Relaxed crystal structures

Sr3V2O7(O2) (Cm), relaxed in r2SCAN:
{"group": "Cm", "cell": {"a": 9.673, "b": 5.642, "c": 7.505, "beta": 115.08}, "sites": [["Sr", "2a", 0, 0, 0], ["Sr", "2a", 0.1936, 0, 0.6166], ["Sr", "2a", 0.7853, 0, 0.4001], ["V", "2a", 0.4036, 0, 0.2313], ["V", "2a", 0.579, 0, 0.7892], ["O", "4b", 0.2972, 0.1313, 0.9726], ["O", "2a", 0.6355, 0, 0.0379], ["O", "2a", 0.2719, 0, 0.3214], ["O", "4b", 0.5183, 0.2441, 0.3197], ["O", "2a", 0.7207, 0, 0.7095], ["O", "4b", 0.4669, 0.246, 0.6948]]}

BiSc3O6 (Ia-3), relaxed in r2SCAN:
{"group": "Ia-3", "cell": {"a": 10.162}, "sites": [["Bi", "8b", 0.25, 0.25, 0.25], ["Sc", "24d", 0.9731, 0, 0.25], ["O", "48e", 0.4037, 0.1431, 0.3822]]}

La3BiO6 (Ia-3), relaxed in HSEsol:
{"group": "Ia-3", "cell": {"a": 11.2}, "sites": [["Bi", "8b", 0.25, 0.25, 0.25], ["La", "24d", 0.9688, 0, 0.25], ["O", "48e", 0.3882, 0.1503, 0.379]]}

Sm3BiO6 (Ia-3), relaxed in HSEsol:
{"group": "Ia-3", "cell": {"a": 10.877}, "sites": [["Bi", "8b", 0.25, 0.25, 0.25], ["Sm", "24d", 0.9681, 0, 0.25], ["O", "48e", 0.392, 0.1488, 0.3802]]}

SmBiO3 (Ibca), no spin, relaxed in r2SCAN:
{"group": "Ibca", "cell": {"a": 11, "b": 11.011, "c": 11.054}, "sites": [["Bi", "8b", 0.25, 0.25, 0.25], ["Bi", "8c", 0.9698, 0, 0.25], ["Sm", "8d", 0.25, 0.9692, 0], ["Sm", "8e", 0, 0.25, 0.9681], ["O", "16f", 0.3909, 0.1511, 0.3824], ["O", "16f", 0.3794, 0.3923, 0.148], ["O", "16f", 0.1509, 0.3778, 0.3947]]}

YBiO3 (Ibca), no spin, relaxed in r2SCAN:
{"group": "Ibca", "cell": {"a": 10.829, "b": 10.813, "c": 10.942}, "sites": [["Bi", "8b", 0.25, 0.25, 0.25], ["Bi", "8c", 0.9702, 0, 0.25], ["Y", "8d", 0.25, 0.9686, 0], ["Y", "8e", 0, 0.25, 0.9688], ["O", "16f", 0.3911, 0.1525, 0.386], ["O", "16f", 0.3792, 0.3928, 0.1449], ["O", "16f", 0.1504, 0.3787, 0.3992]]}

Lu7BiO12 (C2/c), relaxed in r2SCAN:
{"group": "I2/a", "cell": {"a": 10.455, "b": 10.45, "c": 10.447, "beta": 90.14}, "sites": [["Bi", "4d", 0.25, 0.25, 0.25], ["Lu", "4c", 0.25, 0.75, 0.25], ["Lu", "8f", 0.9684, 0.001, 0.2476], ["Lu", "8f", -0.0039, 0.2519, 0.9684], ["Lu", "4e", 0.25, 0.9643, 0], ["Lu", "4e", 0.25, 0.4724, 0], ["O", "8f", 0.398, 0.1437, 0.3822], ["O", "8f", 0.3839, 0.3973, 0.146], ["O", "8f", 0.1437, 0.3837, 0.4005], ["O", "8f", 0.3912, 0.8452, 0.1205], ["O", "8f", 0.3781, 0.6081, 0.3475], ["O", "8f", 0.1545, 0.6215, 0.1105]]}
